Relaxed structures from a DFT study of the (21-33) twin boundary in hcp Zr

They can include metastable forms and reference structures, such as a clean host or a free molecule. Learned potentials proposed many of the starting structures, and made any amorphous part.

One form of the boundary (Zr60), relaxed in r2SCAN:
60
Lattice="6.0905 0 0 0.8645 8.542 0 0 0 27.3962" pbc="T T T"
Zr 2.856 7.762 0.38
Zr 5.876 6.838 0.494
Zr 2.799 2.136 1.072
Zr 5.819 1.228 1.215
Zr 3.705 5.188 2.024
Zr 0.667 4.253 2.218
Zr 1.518 7.237 3.202
Zr 4.582 8.173 3.272
Zr 4.527 2.608 3.654
Zr 1.459 1.575 3.876
Zr 2.311 4.746 4.791
Zr 5.353 5.6 4.76
Zr 3.362 2.118 6.285
Zr 6.337 2.953 6.285
Zr 3.215 7.632 6.285
Zr 6.281 8.373 6.285
Zr 2.311 4.746 7.779
Zr 5.353 5.6 7.811
Zr 1.459 1.575 8.694
Zr 4.527 2.608 8.917
Zr 4.582 8.173 9.299
Zr 1.518 7.237 9.369
Zr 0.667 4.253 10.353
Zr 3.705 5.188 10.547
Zr 5.819 1.228 11.356
Zr 2.799 2.136 11.499
Zr 5.876 6.838 12.077
Zr 2.856 7.762 12.191
Zr 5.009 3.805 13.058
Zr 1.946 4.737 13.211
Zr 4.099 0.78 14.078
Zr 1.079 1.705 14.192
Zr 4.156 6.406 14.77
Zr 1.136 7.314 14.913
Zr 3.25 3.354 15.722
Zr 6.288 4.289 15.916
Zr 5.437 1.305 16.9
Zr 2.373 0.369 16.97
Zr 2.428 5.934 17.352
Zr 5.496 6.967 17.574
Zr 1.602 2.942 18.458
Zr 4.644 3.796 18.49
Zr 0.674 0.169 19.984
Zr 3.74 0.91 19.984
Zr 0.618 5.589 19.984
Zr 3.593 6.424 19.984
Zr 1.602 2.942 21.509
Zr 4.644 3.796 21.477
Zr 5.496 6.967 22.393
Zr 2.428 5.934 22.615
Zr 2.373 0.369 22.997
Zr 5.437 1.305 23.067
Zr 6.288 4.289 24.051
Zr 3.25 3.354 24.245
Zr 1.136 7.314 25.054
Zr 4.156 6.406 25.197
Zr 1.079 1.705 25.775
Zr 4.099 0.78 25.889
Zr 1.946 4.737 26.756
Zr 5.009 3.805 26.91

One form of the boundary (Zr60), relaxed in r2SCAN:
60
Lattice="6.0905 0 0 0.8645 8.542 0 0 0 27.3968" pbc="T T T"
Zr 4.527 2.607 0.202
Zr 1.46 1.575 0.424
Zr 2.311 4.746 1.339
Zr 5.353 5.6 1.308
Zr 3.362 2.118 2.833
Zr 6.337 2.952 2.833
Zr 3.215 7.632 2.833
Zr 6.281 8.373 2.833
Zr 2.311 4.746 4.327
Zr 5.353 5.6 4.359
Zr 1.46 1.575 5.243
Zr 4.527 2.607 5.464
Zr 4.581 8.173 5.847
Zr 1.518 7.237 5.917
Zr 0.666 4.253 6.901
Zr 3.704 5.188 7.095
Zr 5.819 1.228 7.904
Zr 2.799 2.136 8.047
Zr 5.876 6.838 8.625
Zr 2.856 7.762 8.738
Zr 5.009 3.805 9.606
Zr 1.946 4.737 9.759
Zr 4.099 0.78 10.626
Zr 1.079 1.704 10.74
Zr 4.156 6.406 11.318
Zr 1.136 7.314 11.461
Zr 3.251 3.354 12.27
Zr 6.289 4.29 12.464
Zr 5.437 1.305 13.448
Zr 2.374 0.369 13.518
Zr 2.428 5.935 13.901
Zr 5.495 6.967 14.122
Zr 1.602 2.942 15.006
Zr 4.644 3.796 15.038
Zr 0.674 0.169 16.532
Zr 3.74 0.91 16.532
Zr 0.618 5.59 16.532
Zr 3.593 6.424 16.532
Zr 4.644 3.796 18.026
Zr 1.602 2.942 18.057
Zr 5.495 6.967 18.941
Zr 2.428 5.935 19.163
Zr 2.374 0.369 19.545
Zr 5.437 1.305 19.615
Zr 6.289 4.29 20.599
Zr 3.251 3.354 20.794
Zr 1.136 7.314 21.602
Zr 4.156 6.406 21.745
Zr 1.079 1.704 22.324
Zr 4.099 0.78 22.437
Zr 1.946 4.737 23.304
Zr 5.009 3.805 23.457
Zr 2.856 7.762 24.325
Zr 5.876 6.838 24.438
Zr 2.799 2.136 25.016
Zr 5.819 1.228 25.159
Zr 3.704 5.188 25.968
Zr 0.666 4.253 26.162
Zr 1.518 7.237 27.146
Zr 4.581 8.173 27.217

One form of the boundary (Zr64), relaxed in r2SCAN:
64
Lattice="6.0905 0 0 0.8645 8.542 0 0 0 29.0398" pbc="T T T"
Zr 5.711 6.066 0.098
Zr 2.673 5.176 0.232
Zr 5.737 0.572 0.941
Zr 3.547 8.161 1.089
Zr 0.411 3.49 1.767
Zr 3.455 2.583 1.88
Zr 1.345 6.57 2.654
Zr 4.393 5.625 3.011
Zr 4.443 0.185 3.82
Zr 1.348 0.888 3.848
Zr 2.127 3.822 4.345
Zr 5.157 2.998 4.555
Zr 0.727 6.229 5.573
Zr 3.741 7.303 5.62
Zr 5.876 0.602 6.762
Zr 3.617 4.689 6.779
Zr 2.931 1.573 6.99
Zr 0.673 3.604 7.017
Zr 5.57 6.458 8.284
Zr 2.466 7.166 8.297
Zr 4.678 3.276 9.254
Zr 1.692 4.253 9.524
Zr 0.834 1.269 9.924
Zr 3.844 0.327 9.968
Zr 3.881 5.907 10.905
Zr 0.832 6.862 11.096
Zr 2.975 2.858 11.929
Zr 6.02 3.762 12.044
Zr 2.998 8.47 12.703
Zr 5.197 0.836 12.849
Zr 2.136 5.475 13.587
Zr 5.182 6.361 13.748
Zr 1.244 2.476 14.618
Zr 4.282 3.366 14.752
Zr 1.218 7.97 15.461
Zr 3.408 0.381 15.609
Zr 6.544 5.052 16.287
Zr 3.5 5.959 16.4
Zr 5.61 1.972 17.174
Zr 2.562 2.917 17.531
Zr 2.512 8.357 18.34
Zr 5.607 7.654 18.368
Zr 4.828 4.72 18.865
Zr 1.798 5.544 19.075
Zr 3.214 1.239 20.14
Zr 6.228 2.313 20.093
Zr 3.338 3.853 21.299
Zr 1.079 7.94 21.282
Zr 6.282 4.938 21.537
Zr 4.024 6.969 21.51
Zr 4.489 1.376 22.817
Zr 1.385 2.084 22.804
Zr 2.277 5.266 23.774
Zr 5.263 4.289 24.044
Zr 6.121 7.273 24.444
Zr 3.111 8.215 24.488
Zr 3.074 2.635 25.425
Zr 6.123 1.68 25.615
Zr 3.98 5.684 26.449
Zr 0.935 4.78 26.564
Zr 3.957 0.072 27.223
Zr 1.758 7.706 27.369
Zr 4.819 3.067 28.106
Zr 1.773 2.181 28.268

One form of the boundary (Zr60), relaxed in r2SCAN:
60
Lattice="6.0905 0 0 0.8645 8.542 0 0 0 27.1884" pbc="T T T"
Zr 2.835 1.067 0.303
Zr 5.87 0.189 0.478
Zr 3.698 4.082 1.378
Zr 0.643 3.204 1.553
Zr 4.583 7.056 2.197
Zr 1.503 6.11 2.343
Zr 1.529 0.606 3.128
Zr 4.545 1.554 3.072
Zr 2.329 3.575 4.221
Zr 5.365 4.552 4.275
Zr 6.303 7.572 4.765
Zr 3.224 6.767 4.945
Zr 6.208 1.757 5.752
Zr 3.16 1.122 5.914
Zr 1.551 5.07 6.722
Zr 5.156 6.73 7.261
Zr 4.525 3.783 7.488
Zr 1.912 8.054 7.963
Zr 1.678 2.459 8.189
Zr 4.164 0.799 8.728
Zr 0.547 5.393 9.537
Zr 3.595 6.028 9.699
Zr 5.837 2.496 10.505
Zr 2.825 3.301 10.685
Zr 1.887 0.281 11.175
Zr 5.806 7.846 11.229
Zr 5.007 4.877 12.322
Zr 1.932 5.825 12.378
Zr 4.116 1.839 13.107
Zr 1.105 2.785 13.254
Zr 4.12 7.475 13.897
Zr 1.085 8.353 14.072
Zr 3.257 4.46 14.972
Zr 6.312 5.338 15.147
Zr 2.372 1.486 15.791
Zr 5.452 2.432 15.937
Zr 2.41 6.988 16.666
Zr 5.426 7.936 16.722
Zr 4.626 4.967 17.815
Zr 1.59 3.99 17.869
Zr 0.652 0.97 18.36
Zr 3.731 1.775 18.539
Zr 0.747 6.786 19.346
Zr 3.795 7.42 19.508
Zr 5.404 3.472 20.317
Zr 1.799 1.812 20.855
Zr 2.43 4.759 21.082
Zr 5.043 0.488 21.557
Zr 5.277 6.083 21.783
Zr 2.791 7.743 22.322
Zr 6.408 3.149 23.131
Zr 3.36 2.515 23.293
Zr 1.118 6.046 24.099
Zr 4.13 5.241 24.279
Zr 1.149 0.696 24.823
Zr 5.068 8.261 24.769
Zr 1.948 3.665 25.916
Zr 5.023 2.717 25.973
Zr 2.839 6.703 26.701
Zr 5.85 5.757 26.848

The cleaved cell (Zr60, net moment 2.7 μB), relaxed in r2SCAN:
60
Lattice="6.0905 0 0 0.8645 8.542 0 0 0 40.3962" pbc="T T F"
Zr 3.131 2.088 7.199
Zr 6.189 3.003 7.311
Zr 3.214 7.723 7.928
Zr 5.363 0.174 8.025
Zr 2.342 4.575 8.71
Zr 5.388 5.659 8.927
Zr 1.519 1.63 9.728
Zr 4.572 2.664 9.856
Zr 1.583 7.225 10.471
Zr 4.645 8.16 10.641
Zr 0.682 4.277 11.432
Zr 3.713 5.162 11.588
Zr 5.863 1.273 12.43
Zr 2.823 2.177 12.597
Zr 5.901 6.807 13.245
Zr 2.862 7.747 13.335
Zr 5.046 3.803 14.152
Zr 1.987 4.743 14.307
Zr 4.148 0.784 15.133
Zr 1.119 1.701 15.291
Zr 4.181 6.428 15.912
Zr 1.155 7.309 16.053
Zr 3.267 3.355 16.824
Zr 6.305 4.291 17.02
Zr 5.459 1.304 17.99
Zr 2.399 0.361 18.078
Zr 2.449 5.92 18.471
Zr 5.52 6.965 18.712
Zr 1.63 2.931 19.557
Zr 4.671 3.772 19.595
Zr 0.682 0.164 21.083
Zr 3.746 0.894 21.104
Zr 0.627 5.572 21.099
Zr 3.592 6.404 21.094
Zr 1.599 2.924 22.609
Zr 4.641 3.789 22.588
Zr 5.497 6.97 23.479
Zr 2.425 5.931 23.721
Zr 2.384 0.367 24.131
Zr 5.451 1.3 24.197
Zr 6.293 4.279 25.15
Zr 3.25 3.335 25.348
Zr 1.143 7.322 26.148
Zr 4.167 6.405 26.28
Zr 1.091 1.724 26.929
Zr 4.118 0.777 27.036
Zr 1.931 4.731 27.821
Zr 4.983 3.814 27.99
Zr 2.835 7.731 28.865
Zr 5.879 6.833 28.97
Zr 2.873 2.176 29.66
Zr 5.895 1.22 29.843
Zr 3.675 5.222 30.544
Zr 0.631 4.179 30.673
Zr 4.504 8.208 31.482
Zr 1.449 7.11 31.704
Zr 4.459 2.713 32.317
Zr 1.454 1.696 32.395
Zr 5.289 5.53 33.092
Zr 2.233 4.601 33.197

The cleaved cell (Zr60, net moment 2.6 μB), relaxed in r2SCAN:
60
Lattice="6.0905 0 0 0.8645 8.542 0 0 0 40.3962" pbc="T T F"
Zr 4.037 5.063 7.216
Zr 1.001 5.988 7.329
Zr 3.26 2.156 7.993
Zr 6.266 3.156 8.086
Zr 3.252 7.562 8.731
Zr 5.439 0.111 8.954
Zr 2.431 4.62 9.737
Zr 5.475 5.658 9.87
Zr 1.627 1.665 10.552
Zr 4.684 2.609 10.722
Zr 1.59 7.267 11.45
Zr 4.629 8.156 11.599
Zr 0.693 4.262 12.428
Zr 3.732 5.155 12.593
Zr 5.931 1.242 13.34
Zr 2.891 2.186 13.468
Zr 5.952 6.795 14.167
Zr 2.911 7.732 14.289
Zr 5.084 3.795 15.107
Zr 2.031 4.718 15.271
Zr 4.192 0.789 16.05
Zr 1.162 1.698 16.218
Zr 4.219 6.422 16.86
Zr 1.19 7.304 16.989
Zr 3.311 3.335 17.777
Zr 6.348 4.277 17.971
Zr 5.502 1.285 18.918
Zr 2.438 0.342 18.996
Zr 2.493 5.906 19.407
Zr 5.564 6.952 19.657
Zr 1.672 2.905 20.501
Zr 4.713 3.742 20.543
Zr 0.714 0.139 22.019
Zr 3.783 0.869 22.035
Zr 0.662 5.535 22.026
Zr 3.625 6.372 22.035
Zr 4.68 3.765 23.536
Zr 1.64 2.906 23.562
Zr 5.547 6.945 24.394
Zr 2.474 5.909 24.661
Zr 2.422 0.333 25.064
Zr 5.488 1.265 25.116
Zr 6.337 4.27 26.103
Zr 3.307 3.315 26.305
Zr 1.183 7.311 27.092
Zr 4.214 6.384 27.186
Zr 1.106 1.69 27.791
Zr 4.139 0.776 27.946
Zr 2.001 4.72 28.814
Zr 5.064 3.805 28.983
Zr 2.938 7.703 29.803
Zr 5.956 6.758 29.939
Zr 2.853 2.206 30.512
Zr 5.879 1.149 30.665
Zr 3.674 5.188 31.484
Zr 0.638 4.095 31.685
Zr 4.517 8.268 32.4
Zr 1.493 7.249 32.49
Zr 4.463 2.545 33.077
Zr 1.41 1.608 33.18
